Relaxed surfaces of La4Si3IrCu2IH (P3m1)

Miller indices refer to the conventional cell with roughly a = 4.2 Å, c = 17.5 Å. A slab's termination, or an adsorbate's site, needn't be the most stable one. Unless it was free, the lattice is the bulk crystal's, which may come from another functional.

A (0001) slab (2 Cu, 1 H, 1 I, 1 Ir, 4 La and 3 Si atoms), relaxed in r2SCAN with the first 6 atoms held:
12
Lattice="4.1515 0 0 -2.0757 3.5953 0 0 0 31.4104" pbc="T T F"
La 0 0 12.692
Ir 2.076 1.198 14.889
Si 0 2.397 14.855
La 0 0 16.965
Cu 0 2.397 19.223
Si 2.076 1.198 19.302
H 2.076 1.198 7.39
La 0 0 8.429
Si 2.076 1.198 10.446
Cu 0 2.397 10.456
La 0 0 21.242
I 0 2.397 23.48

A (11-20) slab (10 Cu, 5 H, 5 I, 5 Ir, 20 La and 15 Si atoms), relaxed in r2SCAN:
60
Lattice="7.1906 0 0 0 17.917 0 0 0 23.943" pbc="T T F"
I 5.862 8.858 7.509
H 1.375 11.748 7.719
Si 6.041 17.859 7.698
La 3.392 1.987 7.829
Si 1.247 4.49 7.766
La 3.619 6.118 7.761
Si 1.323 13.34 7.804
La 3.452 15.871 7.867
Ir 1.247 17.847 8.032
Cu 6.151 4.254 8.059
La 3.78 11.597 8.052
Cu 6.23 13.58 8.17
Ir 4.789 0.086 9.699
I 2.382 8.775 9.657
La 7.17 2.083 9.849
La 7.141 6.379 9.809
Cu 2.316 4.413 9.921
Si 4.688 4.433 9.909
Si 4.735 13.693 9.943
La 0.019 15.836 9.926
Si 2.432 0.014 10.033
H 4.8 10.911 9.966
La 7.189 11.394 9.994
Cu 2.381 13.478 9.956
Ir 1.096 0.061 11.971
Si 5.868 0.056 11.971
La 3.543 2.165 11.971
Cu 5.923 4.422 11.971
Si 1.104 4.527 11.971
La 3.506 6.39 11.971
I 5.959 8.743 11.971
H 1.189 10.837 11.971
La 3.56 11.387 11.971
Cu 6.002 13.48 11.971
Si 1.182 13.605 11.971
La 3.628 15.781 11.971
Si 2.432 0.014 13.91
La 7.189 11.394 13.949
Cu 2.316 4.413 14.022
Si 4.688 4.433 14.034
H 4.8 10.911 13.977
Cu 2.381 13.478 13.987
Si 4.735 13.693 14
La 0.019 15.836 14.017
La 7.17 2.083 14.094
La 7.141 6.379 14.134
Ir 4.789 0.086 14.244
I 2.382 8.775 14.286
Cu 6.23 13.58 15.773
Cu 6.151 4.254 15.884
La 3.78 11.597 15.891
Ir 1.247 17.847 15.911
La 3.392 1.987 16.114
Si 1.323 13.34 16.139
La 3.452 15.871 16.076
Si 1.247 4.49 16.177
La 3.619 6.118 16.182
H 1.375 11.748 16.224
Si 6.041 17.859 16.245
I 5.862 8.858 16.434

A (11-22) slab (12 Cu, 6 H, 6 I, 6 Ir, 24 La and 18 Si atoms), relaxed in r2SCAN with the first 28 atoms held:
72
Lattice="7.1906 0 0 0 18.3916 0 0 0 28.7621" pbc="T T F"
Cu 2.397 2.425 12.416
Si 4.794 2.501 12.434
Cu 5.992 11.744 12.445
Si 1.198 11.86 12.472
La 0 4.312 12.853
La 3.595 13.986 12.964
I 2.397 6.679 13.402
Ir 1.198 16.125 13.46
Si 5.992 16.093 13.452
H 4.794 8.771 13.887
La 3.595 18.148 13.929
La 0 9.249 13.997
Cu 5.992 1.956 14.438
Si 1.198 2.033 14.456
Cu 2.397 11.276 14.467
Si 4.794 11.392 14.494
La 3.595 3.844 14.876
La 0 13.517 14.986
I 5.992 6.211 15.424
Si 2.397 15.625 15.475
Ir 4.794 15.657 15.482
H 1.198 8.302 15.909
La 3.595 8.78 16.019
La 0 17.68 15.951
Cu 2.397 1.488 16.46
Si 4.794 1.564 16.478
Cu 5.992 10.807 16.489
Si 1.198 10.923 16.516
H 1.359 11.057 7.911
La 3.764 10.875 8.237
Si 1.337 12.577 8.381
Cu 6.245 12.727 8.766
La 3.503 15.025 8.987
I 2.408 7.911 9.055
Si 6.101 16.984 9.255
Ir 1.298 16.901 9.587
H 4.948 9.697 9.799
La 3.476 0.572 9.885
La 0.083 10.175 10.131
Si 1.315 3.001 10.368
Cu 2.431 12.224 10.506
Si 4.778 12.425 10.531
Cu 6.226 2.736 10.596
La 3.591 4.708 10.753
La 0.079 14.5 10.982
I 6.005 7.152 11.292
Ir 4.886 16.663 11.258
Si 2.506 16.528 11.536
La 0.07 0.182 11.842
H 1.262 9.232 11.921
La 3.626 9.65 11.968
La 0.019 3.397 16.961
La 3.667 13.063 16.989
Si 6.103 15.139 17.377
I 2.472 5.779 17.637
Ir 1.294 15.114 17.68
La 0.136 8.461 17.883
La 3.666 17.096 18.003
H 4.948 8.604 18.216
Cu 2.643 10.466 18.262
Cu 6.018 0.917 18.433
Si 1.196 1.008 18.487
Si 4.93 10.176 18.546
La 3.704 2.857 18.942
La 7.092 12.615 19.002
Ir 4.893 14.566 19.279
Si 2.503 14.513 19.628
I 6.198 4.992 19.896
La 7.072 16.5 19.948
Cu 2.629 0.442 20.25
Si 4.907 0.526 20.555
La 0.049 2.043 20.965
